Relaxed structures from a DFT study of the etch step (*O)GeF3 + H2O(g) → *OH + GeF3(OH)(g) (H2O breaking the last Ge-O back bond; once the site has reacted with 2 HF; Ge in place of the reacting Si atom; the site also has a dative bond to *OH) on α-cristobalite SiO2(101) with 4.9 single silanols per nm²

They can include metastable forms, forms that only their symmetry keeps from distorting, and reference structures, such as a clean host or a free molecule. Many lattices were held, and may come from another functional. Learned potentials proposed many of the starting structures, and made any amorphous part.

A slab (3 F, 1 Ge, 17 H, 63 O and 31 Si atoms), relaxed in r2SCAN+rVV10 with the first 40 atoms held:
115
Lattice="12.8567 0 0 -2.0524 12.6918 0 0 0 22.5" pbc="T T F"
H 7.08 2.814 6
H 3.353 5.987 6
H -0.375 9.16 6
H 8.755 12.333 6
H 1.73 0.184 6.474
H 10.859 3.357 6.474
H 7.132 6.53 6.474
H 3.405 9.703 6.474
O 5.86 1.102 7.332
O 2.133 4.275 7.332
O 11.262 7.448 7.332
O 7.535 10.621 7.332
Si 6.589 2.542 7.355
Si 2.862 5.715 7.355
Si -0.866 8.888 7.355
Si 8.264 12.061 7.355
Si 2.254 0.295 7.843
O 9.267 0.518 7.774
Si 11.383 3.467 7.843
O 5.539 3.691 7.774
Si 7.656 6.64 7.843
O 1.812 6.864 7.774
Si 3.929 9.813 7.843
O 10.941 10.037 7.774
O 0 2.816 7.898
O 9.129 5.989 7.898
O 5.402 9.162 7.898
O 1.675 12.335 7.898
Si 5.232 0.017 8.345
O 2.383 1.84 8.29
Si 1.505 3.19 8.345
O 11.512 5.013 8.29
Si 10.634 6.363 8.345
O 7.785 8.186 8.29
Si 6.907 9.536 8.345
O 4.058 11.358 8.29
O 7.806 2.577 8.414
O 4.078 5.75 8.414
O 0.351 8.923 8.414
O 9.481 12.096 8.414
Si 9.113 1.724 8.844
Si 1.649 8.061 8.846
Si 10.778 11.239 8.849
O 10.409 2.685 8.862
Si 5.378 4.892 8.851
O 6.681 5.846 8.865
O 2.948 9.022 8.869
O -0.773 12.19 8.865
O 1.524 3.885 9.793
O 10.663 7.02 9.817
O 6.91 10.143 9.838
O 5.231 0.604 9.876
O 8.973 1.149 10.339
O 5.192 4.283 10.336
O 1.43 7.447 10.324
O 10.568 10.666 10.346
O 0.17 2.162 11.208
Si 0.854 3.63 11.227
O 9.155 5.387 11.204
Si 9.961 6.793 11.247
O 1.576 11.69 11.183
Si 4.438 0.408 11.269
O 5.438 8.483 11.269
Si 6.189 9.923 11.276
O 3.445 1.664 11.529
O -0.226 4.784 11.557
O 8.962 8.014 11.569
O 5.102 11.073 11.583
Si 9.47 1.415 11.854
Si 5.674 4.496 11.869
Si 1.907 7.636 11.857
Si 11.007 10.867 11.888
H 5.471 11.93 11.876
O 10.943 0.812 12.114
O 7.151 3.897 12.122
O 3.371 7.027 12.1
O -0.406 10.165 12.146
O 9.571 2.986 12.226
O 5.762 6.058 12.235
O 1.995 9.221 12.198
O 2.025 3.739 12.335
Si 8.686 4.332 12.347
Si 1.139 10.57 12.252
O -1.63 12.425 12.257
Si 12.494 1.146 12.361
O 11.109 6.781 12.39
Si 4.912 7.428 12.385
O 7.359 9.948 12.4
O 5.411 0.382 12.588
O 8.385 0.579 12.701
Si 3.288 2.798 12.696
Si -0.438 5.894 12.724
Si 8.686 9.103 12.744
O 4.638 3.676 12.811
O 0.844 6.879 12.816
O 9.934 10.138 12.843
H 8.123 0.738 13.619
O 1.477 11.335 13.7
O -0.115 1.844 13.811
O 8.901 5.024 13.809
O 5.034 8.015 13.883
H 0.811 1.862 14.11
O 2.825 2.147 14.11
O -0.785 5.152 14.131
H 9.807 4.989 14.151
H 8.658 7.417 14.226
H 5.9 8.295 14.201
O 8.406 8.346 14.153
Ge 3.423 12.384 14.168
H -0.415 4.272 14.274
F 3.892 10.784 14.512
H 1.233 10.864 14.506
H 3.405 1.596 14.654
F 6.879 0.507 14.803
F 4.406 0.35 15.368

A slab (3 F, 1 Ge, 17 H, 63 O and 31 Si atoms), relaxed in r2SCAN+rVV10 with the first 40 atoms held:
115
Lattice="12.8567 0 0 -2.0524 12.6918 0 0 0 22.5" pbc="T T F"
H 7.08 2.814 6
H 3.353 5.987 6
H -0.375 9.16 6
H 8.755 12.333 6
H 1.73 0.184 6.474
H 10.859 3.357 6.474
H 7.132 6.53 6.474
H 3.405 9.703 6.474
O 5.86 1.102 7.332
O 2.133 4.275 7.332
O 11.262 7.448 7.332
O 7.535 10.621 7.332
Si 6.589 2.542 7.355
Si 2.862 5.715 7.355
Si -0.866 8.888 7.355
Si 8.264 12.061 7.355
Si 2.254 0.295 7.843
O 9.267 0.518 7.774
Si 11.383 3.467 7.843
O 5.539 3.691 7.774
Si 7.656 6.64 7.843
O 1.812 6.864 7.774
Si 3.929 9.813 7.843
O 10.941 10.037 7.774
O 0 2.816 7.898
O 9.129 5.989 7.898
O 5.402 9.162 7.898
O 1.675 12.335 7.898
Si 5.232 0.017 8.345
O 2.383 1.84 8.29
Si 1.505 3.19 8.345
O 11.512 5.013 8.29
Si 10.634 6.363 8.345
O 7.785 8.186 8.29
Si 6.907 9.536 8.345
O 4.058 11.358 8.29
O 7.806 2.577 8.414
O 4.078 5.75 8.414
O 0.351 8.923 8.414
O 9.481 12.096 8.414
Si 9.106 1.72 8.849
Si 10.777 11.237 8.849
O 10.409 2.672 8.87
Si 5.378 4.892 8.853
O 6.679 5.85 8.862
Si 1.65 8.065 8.854
O 2.953 9.021 8.865
O -0.774 12.19 8.864
O 1.545 3.88 9.802
O 10.653 7.049 9.805
O 6.942 10.155 9.829
O 5.268 0.596 9.856
O 5.208 4.296 10.343
O 10.535 10.669 10.338
O 8.922 1.127 10.358
O 1.454 7.493 10.352
H 5.408 12.007 10.915
O 0.167 2.201 11.218
O 9.102 5.493 11.207
Si 9.953 6.868 11.243
Si 4.517 0.439 11.287
Si 0.892 3.648 11.252
Si 6.219 9.988 11.264
O 1.622 11.74 11.269
O 5.429 8.586 11.356
O 5.173 11.225 11.435
O 3.537 1.714 11.496
O -0.165 4.828 11.574
O 8.978 8.11 11.576
Si 9.512 1.484 11.833
Si 5.687 4.538 11.875
Si 1.92 7.711 11.89
Si 11.047 10.878 11.859
O -0.374 10.169 12.041
O 10.96 0.834 12.079
O 9.621 3.072 12.058
O 7.166 3.94 12.134
O 3.382 7.085 12.14
O 5.781 6.115 12.199
O -1.598 12.444 12.201
Si 12.52 1.15 12.346
Si 8.702 4.383 12.32
O 2.025 9.281 12.263
O 2.046 3.703 12.385
O 11.115 6.819 12.37
Si 4.924 7.468 12.428
O 7.377 10.076 12.394
Si 1.146 10.633 12.35
O 5.547 0.504 12.533
H 4.103 12.445 12.61
Si 3.35 2.791 12.699
Si -0.422 5.95 12.719
Si 8.698 9.202 12.748
O 4.64 3.757 12.828
O 0.85 6.941 12.835
O 8.486 0.805 12.897
O 9.974 10.192 12.855
O -0.114 1.804 13.819
O 8.973 4.98 13.807
O 1.301 11.332 13.813
O 5.08 8.018 13.938
O 2.981 2.022 14.089
H 9.895 4.973 14.108
O -0.803 5.221 14.128
O 8.335 8.453 14.144
H 0.796 1.769 14.153
H 5.969 8.232 14.25
H 3.488 1.224 14.287
H -0.356 4.394 14.34
H 8.741 7.598 14.324
Ge 6.56 12.663 14.392
F 5.332 11.485 14.455
H 1.437 10.756 14.57
F 8.064 11.919 14.666
F 8.345 1.04 15.686

A slab (3 F, 1 Ge, 17 H, 63 O and 31 Si atoms), relaxed in r2SCAN+rVV10 with the first 40 atoms held:
115
Lattice="12.8567 0 0 -2.0524 12.6918 0 0 0 22.5" pbc="T T F"
H 7.08 2.814 6
H 3.353 5.987 6
H -0.375 9.16 6
H 8.755 12.333 6
H 1.73 0.184 6.474
H 10.859 3.357 6.474
H 7.132 6.53 6.474
H 3.405 9.703 6.474
O 5.86 1.102 7.332
O 2.133 4.275 7.332
O 11.262 7.448 7.332
O 7.535 10.621 7.332
Si 6.589 2.542 7.355
Si 2.862 5.715 7.355
Si -0.866 8.888 7.355
Si 8.264 12.061 7.355
Si 2.254 0.295 7.843
O 9.267 0.518 7.774
Si 11.383 3.467 7.843
O 5.539 3.691 7.774
Si 7.656 6.64 7.843
O 1.812 6.864 7.774
Si 3.929 9.813 7.843
O 10.941 10.037 7.774
O 0 2.816 7.898
O 9.129 5.989 7.898
O 5.402 9.162 7.898
O 1.675 12.335 7.898
Si 5.232 0.017 8.345
O 2.383 1.84 8.29
Si 1.505 3.19 8.345
O 11.512 5.013 8.29
Si 10.634 6.363 8.345
O 7.785 8.186 8.29
Si 6.907 9.536 8.345
O 4.058 11.358 8.29
O 7.806 2.577 8.414
O 4.078 5.75 8.414
O 0.351 8.923 8.414
O 9.481 12.096 8.414
Si 9.109 1.722 8.841
O 10.408 2.679 8.868
Si 5.378 4.893 8.852
O 6.683 5.844 8.866
Si 1.65 8.065 8.855
O 2.954 9.018 8.865
Si 10.78 11.238 8.851
O -0.773 12.193 8.865
O 5.253 0.636 9.84
O 1.535 3.868 9.807
O 10.642 7.006 9.825
O 6.913 10.148 9.835
O 8.944 1.136 10.342
O 5.19 4.298 10.345
O 10.577 10.67 10.347
O 1.442 7.495 10.352
O 0.136 2.178 11.215
Si 0.865 3.623 11.246
Si 4.519 0.432 11.261
O 9.133 5.404 11.255
Si 9.96 6.802 11.27
O 5.579 8.39 11.292
Si 6.216 9.884 11.276
O 1.768 11.674 11.302
O 3.422 1.619 11.458
O -0.19 4.797 11.576
O 8.977 8.035 11.604
O 5.014 10.917 11.567
Si 9.495 1.404 11.833
H 5.214 11.834 11.792
Si 5.662 4.453 11.886
Si 1.935 7.673 11.888
Si 11.08 10.878 11.873
O 10.945 0.775 12.102
O 7.147 3.841 12.114
O 3.403 7.042 12.083
O -0.318 10.225 12.081
O 9.577 2.97 12.195
O -1.599 12.444 12.239
O 5.741 5.988 12.341
O 2.049 9.228 12.306
Si 12.496 1.137 12.359
O 2.03 3.676 12.375
Si 8.676 4.309 12.362
O 11.125 6.786 12.394
Si 4.944 7.398 12.413
O 7.404 10.03 12.376
Si 1.219 10.605 12.395
O 5.59 0.567 12.493
H 5.899 1.465 12.674
Si 3.279 2.694 12.67
Si -0.413 5.912 12.736
Si 8.721 9.167 12.744
O 8.424 0.594 12.767
O 4.65 3.555 12.789
O 0.875 6.884 12.829
O 10.007 10.15 12.838
O -0.146 1.824 13.818
O 8.883 4.92 13.853
O 5.05 8.044 13.89
O 1.351 11.281 13.875
O 2.893 1.925 14.056
O -0.778 5.176 14.143
H 3.277 1.051 14.206
H 0.762 1.781 14.16
H 9.796 4.923 14.178
H 5.928 8.267 14.223
O 8.366 8.469 14.169
H -0.373 4.319 14.321
Ge 7.984 0.489 14.421
H 8.813 7.651 14.406
H 2.146 11.054 14.367
F 6.893 1.747 14.791
F 5.171 11.702 14.759
F 9.328 0.651 15.448

A slab (3 F, 1 Ge, 17 H, 63 O and 31 Si atoms), relaxed in r2SCAN+rVV10 with the first 40 atoms held:
115
Lattice="12.8567 0 0 -2.0524 12.6918 0 0 0 25" pbc="T T F"
H 7.08 2.814 6
H 3.353 5.987 6
H -0.375 9.16 6
H 8.755 12.333 6
H 1.73 0.184 6.474
H 10.859 3.357 6.474
H 7.132 6.53 6.474
H 3.405 9.703 6.474
O 5.86 1.102 7.332
O 2.133 4.275 7.332
O 11.262 7.448 7.332
O 7.535 10.621 7.332
Si 6.589 2.542 7.355
Si 2.862 5.715 7.355
Si -0.866 8.888 7.355
Si 8.264 12.061 7.355
Si 2.254 0.295 7.843
O 9.267 0.518 7.774
Si 11.383 3.467 7.843
O 5.539 3.691 7.774
Si 7.656 6.64 7.843
O 1.812 6.864 7.774
Si 3.929 9.813 7.843
O 10.941 10.037 7.774
O 0 2.816 7.898
O 9.129 5.989 7.898
O 5.402 9.162 7.898
O 1.675 12.335 7.898
Si 5.232 0.017 8.345
O 2.383 1.84 8.29
Si 1.505 3.19 8.345
O 11.512 5.013 8.29
Si 10.634 6.363 8.345
O 7.785 8.186 8.29
Si 6.907 9.536 8.345
O 4.058 11.358 8.29
O 7.806 2.577 8.414
O 4.078 5.75 8.414
O 0.351 8.923 8.414
O 9.481 12.096 8.414
Si 9.113 1.724 8.844
Si 1.65 8.061 8.846
Si 10.778 11.239 8.849
O 10.409 2.684 8.862
Si 5.379 4.892 8.851
O 6.681 5.846 8.865
O 2.948 9.023 8.869
O -0.772 12.19 8.866
O 1.522 3.885 9.793
O 10.662 7.02 9.817
O 6.909 10.14 9.839
O 5.229 0.605 9.876
O 8.972 1.15 10.339
O 5.19 4.284 10.336
O 1.431 7.447 10.324
O 10.565 10.665 10.344
O 0.168 2.162 11.21
Si 0.851 3.63 11.228
O 9.152 5.387 11.202
Si 9.959 6.793 11.246
O 1.575 11.69 11.18
Si 4.435 0.409 11.267
O 5.435 8.482 11.272
Si 6.187 9.922 11.277
O 3.439 1.663 11.527
O -0.229 4.785 11.557
O 8.959 8.014 11.567
O 5.1 11.072 11.583
Si 9.468 1.415 11.854
Si 5.671 4.496 11.87
Si 1.905 7.637 11.858
Si 11.005 10.866 11.886
H 5.469 11.93 11.876
O 10.941 0.812 12.116
O 7.149 3.898 12.121
O 3.367 7.028 12.106
O -0.409 10.164 12.142
O 9.569 2.986 12.228
O 5.757 6.057 12.239
O 1.993 9.223 12.198
Si 1.137 10.571 12.249
O 2.023 3.74 12.334
Si 8.683 4.333 12.347
O -1.632 12.424 12.255
Si 12.492 1.145 12.362
O 11.105 6.782 12.39
Si 4.909 7.428 12.389
O 7.356 9.947 12.402
O 5.409 0.385 12.585
O 8.383 0.579 12.701
Si 3.284 2.797 12.695
Si -0.442 5.895 12.723
Si 8.684 9.101 12.743
O 4.635 3.673 12.81
O 0.839 6.881 12.814
O 9.931 10.137 12.841
H 8.124 0.739 13.619
O 1.471 11.338 13.696
O -0.115 1.841 13.813
O 8.898 5.026 13.808
O 5.032 8.017 13.886
H 0.812 1.861 14.109
O 2.821 2.147 14.109
O -0.789 5.154 14.131
H 9.804 4.991 14.151
H 8.653 7.412 14.221
H 5.897 8.3 14.202
O 8.407 8.343 14.152
Ge 3.422 12.389 14.164
H -0.415 4.276 14.279
F 3.892 10.789 14.501
H 1.226 10.869 14.503
H 3.401 1.595 14.653
F 6.875 0.513 14.803
F 4.402 0.35 15.364

A slab (3 F, 1 Ge, 19 H, 64 O and 31 Si atoms), relaxed in r2SCAN+rVV10 with the first 40 atoms held:
118
Lattice="12.8567 0 0 -2.0524 12.6918 0 0 0 25" pbc="T T F"
H 7.08 2.814 6
H 3.353 5.987 6
H -0.375 9.16 6
H 8.755 12.333 6
H 1.73 0.184 6.474
H 10.859 3.357 6.474
H 7.132 6.53 6.474
H 3.405 9.703 6.474
O 5.86 1.102 7.332
O 2.133 4.275 7.332
O 11.262 7.448 7.332
O 7.535 10.621 7.332
Si 6.589 2.542 7.355
Si 2.862 5.715 7.355
Si -0.866 8.888 7.355
Si 8.264 12.061 7.355
Si 2.254 0.295 7.843
O 9.267 0.518 7.774
Si 11.383 3.467 7.843
O 5.539 3.691 7.774
Si 7.656 6.64 7.843
O 1.812 6.864 7.774
Si 3.929 9.813 7.843
O 10.941 10.037 7.774
O 0 2.816 7.898
O 9.129 5.989 7.898
O 5.402 9.162 7.898
O 1.675 12.335 7.898
Si 5.232 0.017 8.345
O 2.383 1.84 8.29
Si 1.505 3.19 8.345
O 11.512 5.013 8.29
Si 10.634 6.363 8.345
O 7.785 8.186 8.29
Si 6.907 9.536 8.345
O 4.058 11.358 8.29
O 7.806 2.577 8.414
O 4.078 5.75 8.414
O 0.351 8.923 8.414
O 9.481 12.096 8.414
Si 9.112 1.724 8.847
Si 1.648 8.061 8.846
Si 10.782 11.24 8.849
O 10.409 2.683 8.862
Si 5.376 4.892 8.851
O 6.68 5.847 8.867
O 2.95 9.021 8.869
O -0.769 12.192 8.866
O 1.515 3.862 9.804
O 10.625 6.996 9.83
O 6.943 10.132 9.842
O 5.245 0.622 9.86
O 8.962 1.149 10.342
O 5.163 4.3 10.337
O 1.416 7.458 10.324
O 10.605 10.672 10.351
O 0.083 2.167 11.205
Si 0.824 3.609 11.232
Si 4.514 0.445 11.287
O 9.167 5.362 11.286
Si 9.964 6.775 11.288
O 5.454 8.466 11.3
Si 6.27 9.865 11.28
O 1.725 11.685 11.307
O 3.444 1.638 11.524
O 5.253 11.119 11.529
O -0.225 4.789 11.559
O 8.97 7.999 11.629
Si 9.419 1.387 11.88
Si 5.652 4.473 11.872
Si 1.916 7.617 11.852
Si 11.052 10.893 11.889
O 3.386 6.997 12.038
O 7.12 3.837 12.069
O 10.887 0.767 12.152
O 2.04 9.197 12.217
O -0.341 10.247 12.17
H 4.597 10.963 12.233
O 9.524 2.943 12.274
O 1.989 3.675 12.348
O 5.771 6.026 12.284
Si 1.217 10.559 12.336
O -1.637 12.457 12.265
H 5.974 12.455 12.296
Si 12.436 1.15 12.372
Si 8.638 4.294 12.393
O 11.141 6.788 12.396
Si 4.917 7.386 12.395
O 7.402 9.91 12.426
O 5.506 0.445 12.587
H 6.384 0.868 12.593
Si 3.27 2.758 12.705
Si -0.422 5.886 12.742
O 8.288 0.601 12.76
O 4.606 3.662 12.804
O 0.872 6.863 12.82
Si 8.759 9.105 12.805
O 9.998 10.146 12.84
F 3.95 10.579 13.749
O -0.168 1.856 13.817
O 8.713 4.928 13.877
O 5.134 7.936 13.9
O 1.514 11.161 13.884
H 0.755 1.871 14.124
O 2.837 2.08 14.109
O -0.745 5.151 14.15
H 9.582 5.128 14.247
H 4.702 8.759 14.158
H -0.447 4.241 14.272
O 8.669 8.453 14.275
H 0.788 11.632 14.317
H 7.886 7.936 14.494
H 5.347 12.673 14.546
H 3.458 1.554 14.643
Ge 3.265 11.73 14.939
O 6.718 0.018 15.234
F 4.144 0.25 15.466
F 2.999 10.578 16.173

A slab (3 F, 1 Ge, 19 H, 64 O and 31 Si atoms), relaxed in r2SCAN+rVV10 with the first 40 atoms held:
118
Lattice="12.8567 0 0 -2.0524 12.6918 0 0 0 25" pbc="T T F"
H 7.08 2.814 6
H 3.353 5.987 6
H -0.375 9.16 6
H 8.755 12.333 6
H 1.73 0.184 6.474
H 10.859 3.357 6.474
H 7.132 6.53 6.474
H 3.405 9.703 6.474
O 5.86 1.102 7.332
O 2.133 4.275 7.332
O 11.262 7.448 7.332
O 7.535 10.621 7.332
Si 6.589 2.542 7.355
Si 2.862 5.715 7.355
Si -0.866 8.888 7.355
Si 8.264 12.061 7.355
Si 2.254 0.295 7.843
O 9.267 0.518 7.774
Si 11.383 3.467 7.843
O 5.539 3.691 7.774
Si 7.656 6.64 7.843
O 1.812 6.864 7.774
Si 3.929 9.813 7.843
O 10.941 10.037 7.774
O 0 2.816 7.898
O 9.129 5.989 7.898
O 5.402 9.162 7.898
O 1.675 12.335 7.898
Si 5.232 0.017 8.345
O 2.383 1.84 8.29
Si 1.505 3.19 8.345
O 11.512 5.013 8.29
Si 10.634 6.363 8.345
O 7.785 8.186 8.29
Si 6.907 9.536 8.345
O 4.058 11.358 8.29
O 7.806 2.577 8.414
O 4.078 5.75 8.414
O 0.351 8.923 8.414
O 9.481 12.096 8.414
Si 9.113 1.724 8.842
Si 10.776 11.239 8.843
O 10.409 2.683 8.864
Si 5.377 4.893 8.852
O 6.68 5.848 8.866
Si 1.647 8.064 8.852
O 2.953 9.019 8.868
O -0.769 12.186 8.868
O 1.543 3.845 9.816
O 10.644 6.996 9.828
O 6.929 10.132 9.847
O 5.256 0.603 9.86
O 8.973 1.14 10.338
O 5.186 4.301 10.343
O 1.425 7.488 10.343
O 10.516 10.671 10.327
O 0.191 2.09 11.201
Si 4.588 0.411 11.319
Si 0.89 3.551 11.256
O 9.221 5.312 11.253
Si 10.004 6.732 11.285
O 5.509 8.443 11.329
Si 6.321 9.841 11.31
O 1.85 11.644 11.426
O 3.487 1.583 11.548
O -0.18 4.703 11.608
O 5.311 11.092 11.632
O 8.988 7.927 11.655
Si 9.515 1.363 11.846
Si -1.747 10.808 11.822
Si 5.697 4.453 11.873
Si 1.943 7.616 11.87
O -0.282 10.134 11.859
O 3.416 6.973 12.001
O 10.974 0.722 12.075
O 7.17 3.812 12.051
Si 12.528 1.06 12.347
O 9.593 2.912 12.268
O 5.805 6.001 12.311
O 2.085 9.169 12.325
H 4.603 10.942 12.274
O -1.558 12.36 12.26
H 6.511 1.003 12.399
O 2.046 3.605 12.387
Si 8.694 4.257 12.371
O 11.186 6.731 12.385
Si 4.935 7.356 12.398
O 7.49 9.892 12.417
Si 1.194 10.517 12.394
H 6.05 12.425 12.351
O 5.672 0.538 12.533
Si 3.344 2.703 12.723
O 8.417 0.578 12.771
O 4.668 3.626 12.809
Si -0.377 5.838 12.756
O 0.919 6.807 12.821
Si 8.829 9.061 12.812
O 10.105 10.053 12.827
O -0.123 1.753 13.806
O 8.773 4.9 13.852
O 5.109 7.911 13.911
O 1.189 10.997 13.942
O 2.987 2.001 14.147
H 0.779 1.745 14.159
O -0.719 5.136 14.179
H 9.645 5.084 14.224
H 4.621 8.694 14.187
F 4.107 10.788 14.169
H 0.721 11.803 14.176
H -0.399 4.239 14.325
O 8.722 8.435 14.293
H 7.958 0.463 14.384
H 7.969 7.871 14.495
H 3.694 1.552 14.631
O 7.607 0.328 15.3
F 4.747 0.245 15.382
Ge 4.162 12.038 15.371
F 4.096 11.177 16.832

A slab (3 F, 1 Ge, 19 H, 64 O and 31 Si atoms), relaxed in r2SCAN+rVV10 with the first 40 atoms held:
118
Lattice="12.8567 0 0 -2.0524 12.6918 0 0 0 25" pbc="T T F"
H 7.08 2.814 6
H 3.353 5.987 6
H -0.375 9.16 6
H 8.755 12.333 6
H 1.73 0.184 6.474
H 10.859 3.357 6.474
H 7.132 6.53 6.474
H 3.405 9.703 6.474
O 5.86 1.102 7.332
O 2.133 4.275 7.332
O 11.262 7.448 7.332
O 7.535 10.621 7.332
Si 6.589 2.542 7.355
Si 2.862 5.715 7.355
Si -0.866 8.888 7.355
Si 8.264 12.061 7.355
Si 2.254 0.295 7.843
O 9.267 0.518 7.774
Si 11.383 3.467 7.843
O 5.539 3.691 7.774
Si 7.656 6.64 7.843
O 1.812 6.864 7.774
Si 3.929 9.813 7.843
O 10.941 10.037 7.774
O 0 2.816 7.898
O 9.129 5.989 7.898
O 5.402 9.162 7.898
O 1.675 12.335 7.898
Si 5.232 0.017 8.345
O 2.383 1.84 8.29
Si 1.505 3.19 8.345
O 11.512 5.013 8.29
Si 10.634 6.363 8.345
O 7.785 8.186 8.29
Si 6.907 9.536 8.345
O 4.058 11.358 8.29
O 7.806 2.577 8.414
O 4.078 5.75 8.414
O 0.351 8.923 8.414
O 9.481 12.096 8.414
Si 9.114 1.726 8.84
Si 1.649 8.061 8.844
Si 10.779 11.24 8.849
O 10.408 2.686 8.863
Si 5.376 4.892 8.854
O 6.68 5.846 8.866
O 2.95 9.021 8.87
O -0.773 12.191 8.863
O 1.51 3.908 9.777
O 10.62 7.004 9.83
O 6.994 10.129 9.833
O 5.223 0.574 9.892
O 8.978 1.148 10.336
O 5.17 4.304 10.344
O 1.422 7.45 10.321
O 10.578 10.671 10.348
O 0.155 2.189 11.194
Si 0.842 3.656 11.212
Si 6.254 9.914 11.243
O 1.535 11.702 11.209
Si 4.477 0.386 11.325
O 9.155 5.402 11.309
Si 9.957 6.811 11.29
O 5.404 8.534 11.271
O 5.269 11.205 11.376
O -0.237 4.806 11.549
O 3.515 1.666 11.594
O 8.971 8.045 11.626
Si 9.474 1.411 11.851
Si 5.653 4.512 11.878
Si 1.901 7.641 11.851
Si 11.006 10.901 11.889
O 10.946 0.823 12.129
O 7.12 3.883 12.103
O 3.377 7.053 12.078
H 4.583 11.069 12.055
O 5.768 6.08 12.242
O 1.978 9.23 12.194
O -0.427 10.173 12.184
O -1.614 12.461 12.231
H 5.905 12.553 12.156
O 9.526 2.965 12.253
O 2.033 3.772 12.288
Si 1.115 10.575 12.267
Si 12.501 1.175 12.357
Si 8.644 4.317 12.403
O 11.134 6.813 12.4
Si 4.919 7.442 12.379
O 7.344 9.934 12.428
O 5.441 0.191 12.617
O 8.393 0.552 12.729
Si 3.274 2.83 12.714
Si -0.431 5.903 12.735
O 4.613 3.73 12.841
O 0.861 6.879 12.821
Si 8.708 9.143 12.803
O 9.922 10.212 12.851
F 4.108 10.618 13.604
O -0.103 1.876 13.801
O 1.459 11.301 13.758
O 8.754 4.902 13.908
O 5.187 7.995 13.878
H 7.691 0.359 13.998
H 0.831 1.923 14.088
O 2.738 2.223 14.119
O -0.753 5.157 14.139
H 4.831 8.868 14.095
H 9.628 5.149 14.235
H -0.444 4.249 14.252
O 8.599 8.473 14.266
Ge 3.312 12.105 14.251
H 7.774 8.022 14.477
H 3.37 1.679 14.626
H 1.236 10.806 14.561
O 7.088 0.088 14.799
F 4.669 0.855 15.049
H 6.94 0.868 15.351
F 3.02 11.214 15.737

A slab (3 F, 1 Ge, 19 H, 64 O and 31 Si atoms), relaxed in r2SCAN+rVV10 with the first 40 atoms held:
118
Lattice="12.8567 0 0 -2.0524 12.6918 0 0 0 25" pbc="T T F"
H 7.08 2.814 6
H 3.353 5.987 6
H -0.375 9.16 6
H 8.755 12.333 6
H 1.73 0.184 6.474
H 10.859 3.357 6.474
H 7.132 6.53 6.474
H 3.405 9.703 6.474
O 5.86 1.102 7.332
O 2.133 4.275 7.332
O 11.262 7.448 7.332
O 7.535 10.621 7.332
Si 6.589 2.542 7.355
Si 2.862 5.715 7.355
Si -0.866 8.888 7.355
Si 8.264 12.061 7.355
Si 2.254 0.295 7.843
O 9.267 0.518 7.774
Si 11.383 3.467 7.843
O 5.539 3.691 7.774
Si 7.656 6.64 7.843
O 1.812 6.864 7.774
Si 3.929 9.813 7.843
O 10.941 10.037 7.774
O 0 2.816 7.898
O 9.129 5.989 7.898
O 5.402 9.162 7.898
O 1.675 12.335 7.898
Si 5.232 0.017 8.345
O 2.383 1.84 8.29
Si 1.505 3.19 8.345
O 11.512 5.013 8.29
Si 10.634 6.363 8.345
O 7.785 8.186 8.29
Si 6.907 9.536 8.345
O 4.058 11.358 8.29
O 7.806 2.577 8.414
O 4.078 5.75 8.414
O 0.351 8.923 8.414
O 9.481 12.096 8.414
Si 9.114 1.728 8.84
Si 1.651 8.06 8.849
O 10.409 2.687 8.863
Si 5.377 4.89 8.851
O 6.679 5.847 8.864
O 2.949 9.023 8.868
Si 10.778 11.239 8.851
O -0.774 12.19 8.865
O 1.494 3.908 9.777
O 10.646 7.019 9.819
O 6.971 10.134 9.835
O 5.209 0.581 9.891
O 8.98 1.172 10.345
O 5.189 4.27 10.33
O 1.454 7.443 10.329
O 10.558 10.674 10.351
O 0.138 2.203 11.217
Si 0.819 3.674 11.211
O 9.129 5.401 11.22
Si 9.937 6.807 11.248
Si 6.221 9.952 11.246
O 1.511 11.755 11.247
Si 4.448 0.446 11.324
O 5.374 8.575 11.304
O 5.254 11.25 11.392
O 3.477 1.736 11.537
O -0.27 4.825 11.532
O 8.939 8.037 11.56
Si 9.454 1.443 11.865
Si 5.641 4.535 11.864
Si 1.885 7.669 11.872
Si 10.972 10.899 11.897
O 5.751 6.115 12.14
H 4.577 11.093 12.09
O 10.921 0.858 12.168
O 7.112 3.938 12.157
O 3.353 7.102 12.182
O 1.931 9.26 12.178
O -0.454 10.196 12.195
O -1.67 12.458 12.25
H 5.881 12.587 12.155
O 9.511 3 12.272
O 2.002 3.823 12.29
Si 1.088 10.611 12.286
Si 12.481 1.191 12.382
Si 8.647 4.363 12.376
O 11.076 6.811 12.399
Si 4.91 7.469 12.408
O 7.335 9.967 12.419
O 5.387 0.334 12.642
O 8.365 0.59 12.731
Si 3.25 2.873 12.691
Si -0.467 5.92 12.717
Si 8.667 9.114 12.745
O 4.586 3.777 12.827
O 0.813 6.905 12.813
O 9.894 10.168 12.849
F 3.971 10.697 13.485
O -0.1 1.882 13.826
O 8.883 5.069 13.828
O 1.409 11.325 13.785
O 5.145 7.982 13.918
H 7.659 0.381 13.995
H 0.843 1.94 14.086
O 2.719 2.243 14.084
O -0.814 5.168 14.118
O 8.37 8.343 14.145
H 9.791 5.02 14.164
H 8.672 7.429 14.232
H 6.053 8.137 14.205
Ge 3.259 12.168 14.239
H -0.417 4.302 14.278
H 3.348 1.685 14.588
H 1.239 10.795 14.58
O 7.043 0.121 14.785
F 4.54 0.828 15.087
H 5.429 12.151 15.336
F 3.103 11.223 15.72
